Relaxed point defects in Be3ZnTe4 (I-42m)

Each is one defect in a periodic cell, named by the atoms that it adds and removes. Nearby atoms may have rearranged, and its site needn't be the most stable one. Unless it was free, the lattice is the bulk crystal's, which may come from another functional.

One interstitial H atom (Be18HTe24Zn6, charge +1), loosely relaxed in r2SCAN+rVV10:
49
Lattice="2.8763 -8.6289 -5.737 2.8763 8.6289 -5.737 8.6289 -2.8763 5.737" pbc="T T T"
Be 5.777 -2.888 -8.646
Te 7.404 1.66 -7.431
Te 7.265 -4.241 -7.258
Te 4.208 -1.536 -7.298
Te 10 -1.508 -7.259
Te 4.246 4.249 -7.255
H 6.269 0.54 -6.822
Zn 5.751 -5.757 -5.787
Be 8.64 -2.886 -5.784
Be 8.656 2.901 -5.67
Zn 5.425 -0.319 -5.407
Te 7.292 -7.254 -4.315
Te 4.253 -4.207 -4.317
Te 10.002 -4.233 -4.281
Te 13.017 -1.507 -4.279
Te 10.008 1.499 -4.258
Te 7.253 4.25 -4.257
Te 4.242 7.27 -4.283
Te 7.307 -1.545 -4.237
Te 4.202 1.556 -4.228
Be 5.831 -8.669 -2.981
Be 2.833 -5.664 -2.986
Be 8.64 -5.752 -2.91
Be 5.746 -2.891 -2.873
Be 11.488 -2.845 -2.904
Be 2.846 -0.003 -2.868
Be 8.64 0.019 -2.871
Be 5.773 2.881 -2.866
Te 10.127 -7.125 -1.534
Te 7.107 -4.415 -1.517
Te 4.387 -1.367 -1.525
Te 10.128 -1.372 -1.512
Te 1.349 1.371 -1.515
Te 7.13 1.365 -1.515
Te 10.138 4.389 -1.514
Zn 8.631 -8.625 -0.038
Be 11.465 -5.756 -0.043
Zn 2.885 -2.873 -0.032
Zn 8.621 -2.878 -0.015
Be 5.771 -0.011 -0.044
Be 11.492 0.009 -0.044
Zn 8.64 2.876 -0.028
Te 10.133 -4.389 1.463
Te 7.116 -1.365 1.461
Te 10.146 1.365 1.46
Be 5.766 -2.873 2.846
Be 8.627 0.001 2.833
Be 8.628 -5.742 2.852
Be 8.626 -2.871 5.707

One interstitial H atom (Be18HTe24Zn6, charge -1), loosely relaxed in r2SCAN+rVV10:
49
Lattice="2.8763 -8.6289 -5.737 2.8763 8.6289 -5.737 8.6289 -2.8763 5.737" pbc="T T T"
Be 5.807 -2.864 -8.611
Be 8.571 0.089 -8.507
Te 4.211 4.213 -7.264
Te 7.307 -4.235 -7.222
Te 4.282 -1.505 -7.229
Te 9.961 -1.419 -7.183
Te 7.207 1.567 -7.174
Zn 5.709 5.709 -5.796
Zn 5.82 -5.752 -5.73
Be 2.928 -2.863 -5.72
Be 8.662 -2.873 -5.72
Zn 5.749 0 -5.694
Be 2.887 2.867 -5.723
Be 2.896 8.563 -5.745
Te 10.052 -4.246 -4.263
Te 13.051 -1.522 -4.266
Te 10.022 1.542 -4.251
Te 7.253 4.244 -4.283
Te 4.285 -4.244 -4.244
Te 7.294 -1.505 -4.236
Te 4.263 1.534 -4.222
Te 4.288 7.287 -4.223
Te 7.252 -7.223 -4.14
Be 2.871 -5.741 -2.875
Be 8.696 -5.728 -2.858
Be 5.791 -2.874 -2.865
Be 11.536 -2.868 -2.877
Be 2.91 0.014 -2.861
Be 8.627 0.069 -2.851
Be 5.837 2.871 -2.835
Be 11.493 2.913 -2.816
Te 10.191 -7.104 -1.474
Te 7.161 -4.38 -1.489
Te 4.389 -1.397 -1.52
Te 10.16 -1.363 -1.507
Te 7.11 1.342 -1.473
Te 10.161 4.405 -1.498
Te 1.429 1.354 -1.444
Zn 8.681 2.857 -0.096
Zn 8.669 -8.601 0.017
Be 5.779 -5.722 0.008
Zn 8.707 -2.912 -0.023
Be 5.297 -0.563 0.577
H 4.476 -1.439 1.392
Te 10.185 -4.402 1.508
Te 7.337 -1.354 1.522
Te 10.181 1.383 1.503
Be 5.236 -2.265 2.265
Be 8.733 0.036 2.93

One interstitial H atom (Be18HTe24Zn6, atomic moments summing to 0.7 μB), loosely relaxed in r2SCAN+rVV10:
49
Lattice="2.8763 -8.6289 -5.737 2.8763 8.6289 -5.737 8.6289 -2.8763 5.737" pbc="T T T"
Be 5.804 -2.852 -8.615
Be 8.563 0.102 -8.516
Te 4.208 4.226 -7.263
Te 7.299 -4.236 -7.219
Te 4.282 -1.502 -7.232
Te 9.952 -1.42 -7.169
Te 7.199 1.571 -7.171
Zn 5.714 5.709 -5.798
Zn 5.823 -5.75 -5.722
Be 2.942 -2.868 -5.731
Be 8.647 -2.868 -5.719
Zn 5.747 0.001 -5.7
Be 2.883 2.873 -5.745
Te 10.043 -4.243 -4.257
Te 13.049 -1.513 -4.261
Te 10.022 1.534 -4.262
Te 7.253 4.219 -4.261
Te 4.292 -4.239 -4.238
Te 7.29 -1.495 -4.234
Te 4.259 1.535 -4.22
Te 4.29 7.283 -4.232
Te 7.258 -7.232 -4.138
Be 2.878 -5.731 -2.889
Be 8.689 -5.728 -2.852
Be 5.8 -2.872 -2.867
Be 11.539 -2.869 -2.88
Be 2.913 0.015 -2.863
Be 8.627 0.069 -2.855
Be 5.808 2.866 -2.831
Te 10.194 -7.098 -1.476
Te 7.16 -4.377 -1.483
Te 4.399 -1.402 -1.507
Te 10.162 -1.359 -1.514
Te 7.109 1.325 -1.458
Te 1.445 1.37 -1.455
Te 10.207 4.37 -1.474
Zn 8.636 2.859 -0.086
Zn 8.676 -8.597 0.008
Be 5.776 -5.725 -0.004
Zn 8.712 -2.908 -0.039
Be 0.034 -0.01 -0.016
Be 5.275 -0.602 0.609
H 4.461 -1.466 1.414
Te 10.203 -4.394 1.492
Te 10.191 1.396 1.487
Te 7.351 -1.389 1.562
Be 5.222 -2.286 2.292
Be 8.634 -5.717 2.848
Be 8.731 0.061 2.926
